Relaxed structures: Fm-3m LiF(100) on P41212 MgAs4(101)

12 cells of LiF(100) on 1 of MgAs4(101), with [011] along [010]; the film is strained by −0.5% and −3.7% in the plane and +1.7% along its normal. The learned potential PET-MAD placed the film on the substrate, for up to three pairs of terminations. DFT then relaxed up to 6 Å on each side of the interface, with the rest of the substrate held and the rest of the film rigid, and the same atoms of each slab alone.

The interface (80 As, 108 F, 108 Li and 20 Mg atoms), relaxed in r2SCAN+rVV10:
316
Lattice="5.4005 0 0 0 16.7407 0 0 0 57.6" pbc="T T F"
As 3.872 11.186 7.026
As 1.795 9.969 7.618
Mg 3.457 13.554 7.885
As 3.459 7.028 7.974
As 4.967 15.616 8.087
As 3.13 0.375 8.7
Mg 1.839 5.092 8.68
As 0.053 11.122 8.971
As 4.634 2.116 9.46
As 2.585 8.676 9.539
As 1.461 13.088 9.514
As 5.028 6.156 9.592
As 2.719 3.311 10.252
As 0.229 14.995 10.343
As 0.662 7.936 10.864
As 2.185 16.362 10.872
Mg 4.372 10.046 11.231
As 3.651 5.218 11.419
As 2.756 12.34 11.458
Mg 0.918 1.871 11.634
Mg 3.713 14.766 12.442
As 0.124 4.321 12.594
As 0.946 11.466 12.824
Mg 1.634 6.549 12.992
As 4.862 0.358 13.245
As 3.238 8.728 13.245
As 3.061 1.871 13.859
As 5.277 13.215 14.131
As 2.34 10.503 14.624
As 1.754 14.674 14.583
As 4.455 3.734 14.697
As 5.04 7.905 14.656
As 2.577 5.192 15.149
As 0.361 16.536 15.421
As 2.162 1.309 16.035
As 0.538 9.679 16.035
Mg 4.334 11.858 16.288
As 3.646 6.942 16.456
As 2.824 14.087 16.686
Mg 1.066 3.671 16.826
Mg 3.766 16.479 17.566
As 0.124 6.063 17.705
As 0.946 13.208 17.935
Mg 1.634 8.292 18.104
As 4.862 2.1 18.357
As 3.238 10.47 18.357
As 3.061 3.614 18.971
As 5.277 14.957 19.242
As 2.34 12.245 19.736
As 1.754 16.416 19.695
As 4.455 5.476 19.809
As 5.04 9.647 19.767
As 2.577 6.935 20.261
As 0.361 1.537 20.533
As 2.162 3.051 21.147
As 0.538 11.422 21.147
Mg 4.334 13.6 21.4
As 3.646 8.684 21.568
As 2.824 15.829 21.798
Mg 1.066 5.413 21.937
Mg 3.766 1.48 22.678
As 0.124 7.805 22.817
As 0.946 14.95 23.047
Mg 1.634 10.034 23.215
As 4.862 3.843 23.468
As 3.238 12.213 23.469
As 3.061 5.356 24.083
As 5.277 16.699 24.354
As 1.754 1.417 24.807
As 2.34 13.987 24.848
As 4.455 7.218 24.921
As 5.04 11.389 24.879
As 2.577 8.677 25.373
As 0.361 3.28 25.644
As 2.162 4.793 26.259
As 0.538 13.164 26.258
Mg 4.334 15.342 26.512
As 3.646 10.426 26.68
As 2.849 0.873 26.916
Mg 0.967 7.079 27.059
As 0.069 9.516 28.008
Mg 3.529 3.233 28.078
Mg 1.71 11.861 28.147
As 0.995 16.731 28.2
As 3.354 14.036 28.599
As 4.855 5.495 28.771
As 2.853 6.856 29.187
As 5.359 1.732 29.529
As 5.331 13.27 29.776
As 4.16 8.753 29.918
As 2.461 15.793 29.983
As 2.74 10.719 30.239
As 1.877 3.003 30.31
As 0.4 4.822 30.971
Mg 4.613 0.073 31.42
As 0.858 14.752 31.421
As 2.191 6.424 31.475
As 4.443 11.912 31.559
Mg 0.361 8.251 31.966
As 1.11 10.733 32.019
F 4.549 0.189 33.39
F 4.9 8.216 33.755
Li 0.697 1.431 34.248
Li 3.397 6.858 34.161
Li 0.821 15.162 34.242
Li 3.336 1.437 34.27
F 4.739 2.763 34.35
Li 0.692 4.157 34.316
Li 3.404 4.16 34.307
Li 3.388 15.256 34.331
F 1.979 16.686 34.306
F 2.033 2.769 34.354
F 4.765 5.554 34.422
Li 0.807 12.477 34.415
Li 3.494 12.501 34.42
F 4.806 13.955 34.426
F 2.057 5.521 34.465
Li 0.76 6.856 34.527
F 2.134 8.327 34.452
Li 3.462 9.749 34.478
Li 0.863 9.792 34.548
F 2.132 13.869 34.469
F 4.845 11.059 34.557
F 2.194 11.121 34.673
F 0.685 1.331 36.343
F 3.427 1.323 36.325
Li 4.759 2.754 36.346
Li 2.054 16.71 36.326
Li 2.055 2.753 36.352
F 0.711 4.134 36.431
F 3.416 4.124 36.431
Li 2.093 5.518 36.414
Li 4.755 5.517 36.396
F 0.718 6.949 36.436
Li 2.123 8.302 36.448
Li 2.102 13.916 36.42
Li 4.805 13.929 36.402
F 0.716 15.345 36.398
F 3.452 15.366 36.359
F 3.459 6.942 36.456
F 0.745 9.669 36.481
F 3.491 9.669 36.486
Li 2.13 11.144 36.523
Li 4.811 11.131 36.479
F 0.754 12.533 36.492
F 3.478 12.546 36.512
Li 4.79 8.3 36.642
Li 4.775 16.712 36.588
F 2.074 2.735 38.435
F 4.773 2.73 38.442
Li 0.722 4.134 38.428
Li 3.429 4.132 38.434
F 2.08 16.712 38.436
Li 0.735 1.371 38.457
Li 3.413 1.37 38.457
F 2.08 5.53 38.456
F 4.781 5.531 38.462
Li 0.743 6.908 38.485
Li 3.428 6.907 38.477
F 2.091 8.317 38.478
F 4.794 8.316 38.514
Li 0.752 9.723 38.49
Li 3.441 9.723 38.494
F 2.098 11.119 38.48
F 4.799 11.116 38.483
Li 0.738 12.534 38.461
Li 3.454 12.536 38.467
F 2.092 13.935 38.461
F 4.791 13.943 38.47
Li 0.746 15.31 38.459
Li 3.424 15.312 38.467
F 4.777 16.713 38.467
F 0.736 1.355 40.484
F 3.436 1.355 40.484
Li 2.086 2.75 40.484
Li 4.786 2.75 40.484
F 0.736 4.145 40.484
F 3.436 4.145 40.484
Li 2.086 5.54 40.484
Li 4.786 5.54 40.484
F 0.736 6.935 40.484
F 3.436 6.935 40.484
Li 2.086 8.33 40.484
Li 4.786 8.33 40.484
F 0.736 9.725 40.484
F 3.436 9.725 40.484
Li 2.086 11.12 40.484
Li 4.786 11.12 40.484
F 0.736 12.515 40.484
F 3.436 12.515 40.484
Li 2.086 13.91 40.484
Li 4.786 13.91 40.484
F 0.736 15.305 40.484
F 3.436 15.305 40.484
Li 2.086 16.7 40.484
Li 4.786 16.7 40.484
Li 0.736 1.355 42.5
Li 3.436 1.355 42.5
F 2.086 2.75 42.5
F 4.786 2.75 42.5
Li 0.736 4.145 42.5
Li 3.436 4.145 42.5
F 2.086 5.54 42.5
F 4.786 5.54 42.5
Li 0.736 6.935 42.5
Li 3.436 6.935 42.5
F 2.086 8.33 42.5
F 4.786 8.33 42.5
Li 0.736 9.725 42.5
Li 3.436 9.725 42.5
F 2.086 11.12 42.5
F 4.786 11.12 42.5
Li 0.736 12.515 42.5
Li 3.436 12.515 42.5
F 2.086 13.91 42.5
F 4.786 13.91 42.5
Li 0.736 15.305 42.5
Li 3.436 15.305 42.5
F 2.086 16.7 42.5
F 4.786 16.7 42.5
F 0.736 1.355 44.517
F 3.436 1.355 44.517
Li 2.086 2.75 44.517
Li 4.786 2.75 44.517
F 0.736 4.145 44.517
F 3.436 4.145 44.517
Li 2.086 5.54 44.517
Li 4.786 5.54 44.517
F 0.736 6.935 44.517
F 3.436 6.935 44.517
Li 2.086 8.33 44.517
Li 4.786 8.33 44.517
F 0.736 9.725 44.517
F 3.436 9.725 44.517
Li 2.086 11.12 44.517
Li 4.786 11.12 44.517
F 0.736 12.515 44.517
F 3.436 12.515 44.517
Li 2.086 13.91 44.517
Li 4.786 13.91 44.517
F 0.736 15.305 44.517
F 3.436 15.305 44.517
Li 2.086 16.7 44.517
Li 4.786 16.7 44.517
Li 0.736 1.355 46.533
Li 3.436 1.355 46.533
F 2.086 2.75 46.533
F 4.786 2.75 46.533
Li 0.736 4.145 46.533
Li 3.436 4.145 46.533
F 2.086 5.54 46.533
F 4.786 5.54 46.533
Li 0.736 6.935 46.533
Li 3.436 6.935 46.533
F 2.086 8.33 46.533
F 4.786 8.33 46.533
Li 0.736 9.725 46.533
Li 3.436 9.725 46.533
F 2.086 11.12 46.533
F 4.786 11.12 46.533
Li 0.736 12.515 46.533
Li 3.436 12.515 46.533
F 2.086 13.91 46.533
F 4.786 13.91 46.533
Li 0.736 15.305 46.533
Li 3.436 15.305 46.533
F 2.086 16.7 46.533
F 4.786 16.7 46.533
F 0.739 1.354 48.552
F 3.439 1.354 48.552
Li 2.089 2.75 48.559
Li 4.79 2.75 48.559
F 0.739 4.144 48.552
F 3.439 4.144 48.552
Li 2.089 5.54 48.559
Li 4.79 5.54 48.559
F 0.739 6.935 48.552
F 3.439 6.935 48.552
Li 2.089 8.331 48.559
Li 4.79 8.331 48.559
F 0.739 9.725 48.552
F 3.439 9.725 48.552
Li 2.089 11.121 48.559
Li 4.79 11.121 48.559
F 0.739 12.515 48.552
F 3.439 12.515 48.552
Li 2.089 13.911 48.559
Li 4.79 13.911 48.559
F 0.739 15.305 48.552
F 3.439 15.305 48.552
Li 2.089 16.701 48.559
Li 4.79 16.701 48.559
Li 0.738 1.352 50.521
Li 3.439 1.352 50.521
Li 0.738 4.143 50.521
Li 3.439 4.143 50.521
Li 0.738 6.933 50.521
Li 3.439 6.933 50.521
Li 0.738 9.723 50.521
Li 3.439 9.723 50.521
Li 0.738 12.513 50.521
Li 3.439 12.513 50.521
Li 0.738 15.303 50.521
Li 3.439 15.303 50.521
F 2.09 2.749 50.603
F 4.79 2.749 50.603
F 2.09 5.54 50.603
F 4.79 5.54 50.603
F 2.09 8.33 50.603
F 4.79 8.33 50.603
F 2.09 11.12 50.603
F 4.79 11.12 50.603
F 2.09 13.91 50.603
F 4.79 13.91 50.603
F 2.09 16.7 50.603
F 4.79 16.7 50.603

The strained slab of Fm-3m LiF(100) alone (108 F and 108 Li atoms), relaxed in r2SCAN+rVV10:
216
Lattice="5.4005 0 0 0 16.7407 0 0 0 30.24" pbc="T T F"
F 2.075 2.765 7.031
F 4.776 2.764 7.031
F 2.075 5.555 7.031
F 4.775 5.554 7.031
F 2.075 8.345 7.03
F 4.776 8.345 7.03
F 2.075 11.135 7.031
F 4.775 11.135 7.03
F 2.075 13.925 7.031
F 4.775 13.925 7.031
F 2.076 16.715 7.032
F 4.776 16.715 7.031
Li 0.725 1.369 7.091
Li 3.426 1.368 7.09
Li 0.725 4.159 7.09
Li 3.425 4.158 7.09
Li 3.425 6.949 7.09
Li 0.725 6.95 7.089
Li 0.724 9.738 7.089
Li 3.425 9.74 7.089
Li 0.725 12.53 7.089
Li 3.425 12.53 7.09
Li 0.724 15.32 7.091
Li 3.426 15.319 7.09
F 0.725 1.37 9.07
F 3.425 1.37 9.07
Li 2.074 2.765 9.059
Li 4.775 2.765 9.057
F 0.725 4.16 9.069
F 3.425 4.16 9.069
Li 2.074 5.555 9.056
Li 4.774 5.555 9.057
F 0.724 6.95 9.069
F 3.425 6.95 9.069
Li 2.074 8.345 9.058
Li 4.774 8.345 9.06
F 0.724 9.74 9.069
F 3.425 9.74 9.069
Li 2.074 11.135 9.055
Li 4.774 11.135 9.058
F 0.724 12.53 9.069
F 3.425 12.53 9.069
Li 2.074 13.925 9.059
Li 4.774 13.925 9.057
F 0.725 15.32 9.07
F 3.425 15.32 9.07
Li 2.074 16.715 9.056
Li 4.774 16.715 9.062
Li 0.723 1.37 11.087
Li 3.423 1.37 11.086
F 2.074 2.765 11.087
F 4.774 2.765 11.087
Li 0.723 4.16 11.087
Li 3.423 4.16 11.087
F 2.074 5.556 11.087
F 4.774 5.556 11.087
Li 3.423 6.95 11.087
Li 0.723 6.95 11.086
F 2.074 8.346 11.087
F 4.774 8.346 11.086
Li 0.723 9.741 11.086
Li 3.422 9.741 11.087
F 2.074 11.136 11.087
F 4.774 11.136 11.087
Li 0.723 12.53 11.087
Li 3.423 12.53 11.086
F 2.074 13.926 11.087
F 4.774 13.926 11.087
Li 0.723 15.32 11.087
Li 3.422 15.32 11.087
F 2.074 16.716 11.087
F 4.774 16.716 11.086
F 0.722 1.371 13.105
F 3.422 1.371 13.105
Li 2.072 2.766 13.105
Li 4.773 2.766 13.105
F 0.722 4.161 13.105
F 3.422 4.161 13.105
Li 2.072 5.556 13.105
Li 4.773 5.556 13.105
F 0.722 6.951 13.105
F 3.422 6.951 13.105
Li 2.072 8.346 13.105
Li 4.773 8.346 13.105
F 0.722 9.741 13.105
F 3.422 9.741 13.105
Li 2.072 11.136 13.105
Li 4.773 11.136 13.105
F 0.722 12.531 13.105
F 3.422 12.531 13.105
Li 2.072 13.927 13.105
Li 4.773 13.927 13.105
F 0.722 15.322 13.105
F 3.422 15.322 13.105
Li 2.072 16.717 13.105
Li 4.773 16.717 13.105
Li 0.722 1.371 15.121
Li 3.422 1.371 15.121
F 2.072 2.766 15.121
F 4.773 2.766 15.121
Li 0.722 4.161 15.121
Li 3.422 4.161 15.121
F 2.072 5.556 15.121
F 4.773 5.556 15.121
Li 0.722 6.951 15.121
Li 3.422 6.951 15.121
F 2.072 8.346 15.121
F 4.773 8.346 15.121
Li 0.722 9.741 15.121
Li 3.422 9.741 15.121
F 2.072 11.136 15.121
F 4.773 11.136 15.121
Li 0.722 12.531 15.121
Li 3.422 12.531 15.121
F 2.072 13.927 15.121
F 4.773 13.927 15.121
Li 0.722 15.322 15.121
Li 3.422 15.322 15.121
F 2.072 16.717 15.121
F 4.773 16.717 15.121
F 0.722 1.371 17.138
F 3.422 1.371 17.138
Li 2.072 2.766 17.138
Li 4.773 2.766 17.138
F 0.722 4.161 17.138
F 3.422 4.161 17.138
Li 2.072 5.556 17.138
Li 4.773 5.556 17.138
F 0.722 6.951 17.138
F 3.422 6.951 17.138
Li 2.072 8.346 17.138
Li 4.773 8.346 17.138
F 0.722 9.741 17.138
F 3.422 9.741 17.138
Li 2.072 11.136 17.138
Li 4.773 11.136 17.138
F 0.722 12.531 17.138
F 3.422 12.531 17.138
Li 2.072 13.927 17.138
Li 4.773 13.927 17.138
F 0.722 15.322 17.138
F 3.422 15.322 17.138
Li 2.072 16.717 17.138
Li 4.773 16.717 17.138
Li 0.722 1.371 19.154
Li 3.422 1.371 19.154
F 2.072 2.766 19.154
F 4.773 2.766 19.154
Li 0.722 4.161 19.154
Li 3.422 4.161 19.154
F 2.072 5.556 19.154
F 4.773 5.556 19.154
Li 0.722 6.951 19.154
Li 3.422 6.951 19.154
F 2.072 8.346 19.154
F 4.773 8.346 19.154
Li 0.722 9.741 19.154
Li 3.422 9.741 19.154
F 2.072 11.136 19.154
F 4.773 11.136 19.154
Li 0.722 12.531 19.154
Li 3.422 12.531 19.154
F 2.072 13.927 19.154
F 4.773 13.927 19.154
Li 0.722 15.322 19.154
Li 3.422 15.322 19.154
F 2.072 16.717 19.154
F 4.773 16.717 19.154
F 0.725 1.371 21.174
F 3.426 1.371 21.174
Li 2.076 2.767 21.18
Li 4.776 2.767 21.18
F 0.725 4.161 21.174
F 3.426 4.161 21.174
Li 2.076 5.557 21.18
Li 4.776 5.557 21.18
F 0.725 6.951 21.174
F 3.426 6.951 21.174
Li 2.076 8.347 21.18
Li 4.776 8.347 21.18
F 0.725 9.741 21.174
F 3.426 9.741 21.174
Li 2.076 11.137 21.18
Li 4.776 11.137 21.18
F 0.725 12.531 21.174
F 3.426 12.531 21.174
Li 2.076 13.927 21.18
Li 4.776 13.927 21.18
F 0.725 15.321 21.174
F 3.426 15.321 21.174
Li 2.076 16.717 21.18
Li 4.776 16.717 21.18
Li 0.725 1.369 23.142
Li 3.425 1.369 23.142
Li 0.725 4.159 23.142
Li 3.425 4.159 23.142
Li 0.725 6.949 23.142
Li 3.425 6.949 23.142
Li 0.725 9.739 23.142
Li 3.425 9.739 23.142
Li 0.725 12.529 23.142
Li 3.425 12.529 23.142
Li 0.725 15.319 23.142
Li 3.425 15.319 23.142
F 2.077 2.766 23.224
F 4.777 2.766 23.224
F 2.077 5.556 23.224
F 4.777 5.556 23.224
F 2.077 8.346 23.224
F 4.777 8.346 23.224
F 2.077 11.136 23.224
F 4.777 11.136 23.224
F 2.077 13.926 23.224
F 4.777 13.926 23.224
F 2.077 16.716 23.224
F 4.777 16.716 23.224

The interface (80 As, 108 F, 108 Li and 20 Mg atoms), relaxed in r2SCAN+rVV10:
316
Lattice="5.4005 0 0 0 16.7407 0 0 0 60.48" pbc="T T F"
As 2.727 11.037 7.905
Mg 4.22 9.069 8.627
As 1.197 9.936 9.363
Mg 3.658 12.963 9.469
As 3.239 6.933 9.801
As 4.88 15.348 9.774
As 3.118 0.174 10.394
As 5.343 11.444 10.789
As 5.087 6.097 11.169
As 2.398 8.735 11.201
As 4.491 1.956 11.334
As 1.705 12.967 11.298
As 2.69 3.366 11.714
As 0.285 14.821 11.994
As 0.562 7.895 12.548
As 2.109 16.323 12.553
Mg 4.353 10.053 12.85
As 3.65 5.179 12.983
As 2.854 12.335 13.318
Mg 1.023 1.908 13.351
Mg 3.733 14.776 14.099
As 0.124 4.321 14.251
As 0.946 11.466 14.481
Mg 1.634 6.549 14.649
As 4.862 0.358 14.902
As 3.238 8.728 14.902
As 3.061 1.871 15.517
As 5.277 13.215 15.788
As 1.754 14.674 16.24
As 5.04 7.905 16.313
As 2.34 10.503 16.282
As 4.455 3.734 16.354
As 2.577 5.192 16.807
As 0.361 16.536 17.078
As 2.162 1.309 17.692
As 0.538 9.679 17.692
Mg 4.334 11.858 17.945
As 3.646 6.942 18.114
As 2.824 14.087 18.344
Mg 1.066 3.671 18.483
Mg 3.766 16.479 19.223
As 0.124 6.063 19.363
As 0.946 13.208 19.593
Mg 1.634 8.292 19.761
As 4.862 2.1 20.014
As 3.238 10.47 20.014
As 3.061 3.614 20.628
As 5.277 14.957 20.9
As 5.04 9.647 21.425
As 2.34 12.245 21.394
As 1.754 16.416 21.352
As 4.455 5.476 21.466
As 2.577 6.935 21.919
As 0.361 1.537 22.19
As 2.162 3.051 22.804
As 0.538 11.422 22.804
Mg 4.334 13.6 23.057
As 3.646 8.684 23.226
As 2.824 15.829 23.456
Mg 1.066 5.413 23.595
Mg 3.766 1.48 24.335
As 0.124 7.805 24.475
As 0.946 14.95 24.705
Mg 1.634 10.034 24.873
As 4.862 3.843 25.126
As 3.238 12.213 25.126
As 3.061 5.356 25.74
As 5.277 16.699 26.012
As 1.754 1.417 26.464
As 5.04 11.389 26.537
As 2.34 13.987 26.505
As 4.455 7.218 26.578
As 2.577 8.677 27.03
As 0.361 3.28 27.302
As 2.162 4.793 27.916
As 0.538 13.164 27.916
Mg 4.334 15.342 28.169
As 3.646 10.426 28.337
As 2.851 0.834 28.546
Mg 0.998 7.094 28.708
Mg 3.715 3.208 29.506
As 0.149 9.53 29.615
As 0.984 16.709 29.824
Mg 1.739 11.878 29.88
As 3.322 14.085 30.316
As 4.868 5.5 30.383
As 2.952 6.933 30.887
As 5.351 1.699 31.181
As 5.32 13.364 31.485
As 4.402 8.744 31.602
As 2.47 15.939 31.649
As 1.819 3.046 31.657
As 2.774 10.61 32.014
As 0.445 4.836 32.556
As 0.618 15.094 33.044
As 2.313 6.345 33.156
As 4.337 12.001 33.242
Mg 0.558 8.198 33.685
As 1.073 10.797 33.827
Mg 2.169 13.264 34.038
F 0.063 7.97 35.622
F 2.7 13.527 35.939
Li 4.103 6.501 36.17
Li 1.448 1.004 36.312
Li 4.147 1.004 36.31
F 0.101 2.386 36.328
F 2.801 2.373 36.33
Li 1.451 3.758 36.28
Li 4.154 3.762 36.274
F 0.101 5.2 36.313
Li 1.488 6.497 36.266
Li 4.16 12.106 36.343
Li 4.173 14.989 36.293
F 2.792 16.31 36.331
F 2.8 5.149 36.358
F 2.774 7.978 36.356
Li 1.473 9.413 36.372
Li 4.098 9.369 36.385
F 0.066 13.515 36.392
Li 1.39 15.01 36.376
F 0.087 16.349 36.378
F 2.805 10.762 36.498
Li 1.371 12.045 36.497
F 0.046 10.696 36.555
Li 0.103 2.388 38.328
Li 2.803 2.39 38.328
Li 0.098 5.163 38.306
Li 2.808 5.16 38.324
F 1.428 6.587 38.339
F 4.17 6.589 38.341
Li 2.797 7.928 38.349
Li 2.803 16.349 38.339
F 1.453 0.984 38.377
F 4.148 0.987 38.381
F 1.45 3.782 38.372
F 4.157 3.78 38.372
F 1.428 9.313 38.402
F 4.156 9.301 38.413
Li 0.075 10.732 38.446
Li 2.806 10.734 38.423
F 1.453 12.162 38.42
F 4.123 12.171 38.421
Li 0.081 13.552 38.378
F 1.458 14.914 38.361
F 4.125 14.917 38.359
Li 0.092 16.353 38.356
Li 2.797 13.552 38.521
Li 0.097 7.93 38.561
Li 1.458 0.998 40.387
Li 4.154 0.999 40.389
F 0.106 2.38 40.406
F 2.806 2.382 40.406
Li 1.454 3.769 40.38
Li 4.159 3.768 40.382
F 0.106 5.177 40.403
F 2.806 5.174 40.395
Li 1.464 6.535 40.419
Li 4.147 6.535 40.415
F 0.104 7.95 40.444
F 2.802 7.947 40.416
Li 1.464 9.342 40.43
Li 4.141 9.338 40.436
F 0.1 10.742 40.42
F 2.802 10.744 40.417
Li 1.446 12.148 40.431
Li 4.157 12.151 40.431
F 0.102 13.545 40.416
F 2.801 13.545 40.436
Li 1.448 14.958 40.419
Li 4.158 14.958 40.42
F 0.104 16.326 40.398
F 2.804 16.325 40.404
F 1.46 0.983 42.432
F 4.16 0.983 42.432
Li 0.109 2.378 42.432
Li 2.81 2.378 42.432
F 1.46 3.773 42.432
F 4.16 3.773 42.432
Li 0.109 5.168 42.432
Li 2.81 5.168 42.432
F 1.46 6.564 42.432
F 4.16 6.564 42.432
Li 0.109 7.958 42.432
Li 2.81 7.958 42.432
F 1.46 9.354 42.432
F 4.16 9.354 42.432
Li 0.109 10.749 42.432
Li 2.81 10.749 42.432
F 1.46 12.144 42.432
F 4.16 12.144 42.432
Li 0.109 13.539 42.432
Li 2.81 13.539 42.432
F 1.46 14.934 42.432
F 4.16 14.934 42.432
Li 0.109 16.329 42.432
Li 2.81 16.329 42.432
Li 1.46 0.983 44.448
Li 4.16 0.983 44.448
F 0.109 2.378 44.448
F 2.81 2.378 44.448
Li 1.46 3.773 44.448
Li 4.16 3.773 44.448
F 0.109 5.168 44.448
F 2.81 5.168 44.448
Li 1.46 6.564 44.448
Li 4.16 6.564 44.448
F 0.109 7.958 44.448
F 2.81 7.958 44.448
Li 1.46 9.354 44.448
Li 4.16 9.354 44.448
F 0.109 10.749 44.448
F 2.81 10.749 44.448
Li 1.46 12.144 44.448
Li 4.16 12.144 44.448
F 0.109 13.539 44.448
F 2.81 13.539 44.448
Li 1.46 14.934 44.448
Li 4.16 14.934 44.448
F 0.109 16.329 44.448
F 2.81 16.329 44.448
F 1.46 0.983 46.464
F 4.16 0.983 46.464
Li 0.109 2.378 46.464
Li 2.81 2.378 46.464
F 1.46 3.773 46.464
F 4.16 3.773 46.464
Li 0.109 5.168 46.464
Li 2.81 5.168 46.464
F 1.46 6.564 46.464
F 4.16 6.564 46.464
Li 0.109 7.958 46.464
Li 2.81 7.958 46.464
F 1.46 9.354 46.464
F 4.16 9.354 46.464
Li 0.109 10.749 46.464
Li 2.81 10.749 46.464
F 1.46 12.144 46.464
F 4.16 12.144 46.464
Li 0.109 13.539 46.464
Li 2.81 13.539 46.464
F 1.46 14.934 46.464
F 4.16 14.934 46.464
Li 0.109 16.329 46.464
Li 2.81 16.329 46.464
Li 1.46 0.983 48.481
Li 4.16 0.983 48.481
F 0.109 2.378 48.481
F 2.81 2.378 48.481
Li 1.46 3.773 48.481
Li 4.16 3.773 48.481
F 0.109 5.168 48.481
F 2.81 5.168 48.481
Li 1.46 6.564 48.481
Li 4.16 6.564 48.481
F 0.109 7.958 48.481
F 2.81 7.958 48.481
Li 1.46 9.354 48.481
Li 4.16 9.354 48.481
F 0.109 10.749 48.481
F 2.81 10.749 48.481
Li 1.46 12.144 48.481
Li 4.16 12.144 48.481
F 0.109 13.539 48.481
F 2.81 13.539 48.481
Li 1.46 14.934 48.481
Li 4.16 14.934 48.481
F 0.109 16.329 48.481
F 2.81 16.329 48.481
F 1.463 0.983 50.5
F 4.163 0.983 50.5
Li 0.113 2.379 50.507
Li 2.813 2.379 50.507
F 1.463 3.773 50.5
F 4.163 3.773 50.5
Li 0.113 5.169 50.507
Li 2.813 5.169 50.507
F 1.463 6.563 50.5
F 4.163 6.563 50.5
Li 0.113 7.959 50.507
Li 2.813 7.959 50.507
F 1.463 9.353 50.5
F 4.163 9.353 50.5
Li 0.113 10.749 50.507
Li 2.813 10.749 50.507
F 1.463 12.143 50.5
F 4.163 12.143 50.5
Li 0.113 13.539 50.507
Li 2.813 13.539 50.507
F 1.463 14.934 50.5
F 4.163 14.934 50.5
Li 0.113 16.329 50.507
Li 2.813 16.329 50.507
Li 1.462 0.981 52.469
Li 4.163 0.981 52.469
Li 1.462 3.771 52.469
Li 4.163 3.771 52.469
Li 1.462 6.561 52.469
Li 4.163 6.561 52.469
Li 1.462 9.351 52.469
Li 4.163 9.351 52.469
Li 1.462 12.142 52.469
Li 4.163 12.142 52.469
Li 1.462 14.932 52.469
Li 4.163 14.932 52.469
F 0.114 2.378 52.551
F 2.814 2.378 52.551
F 0.114 5.168 52.551
F 2.814 5.168 52.551
F 0.114 7.958 52.551
F 2.814 7.958 52.551
F 0.114 10.748 52.551
F 2.814 10.748 52.551
F 0.114 13.538 52.551
F 2.814 13.538 52.551
F 0.114 16.328 52.551
F 2.814 16.328 52.551
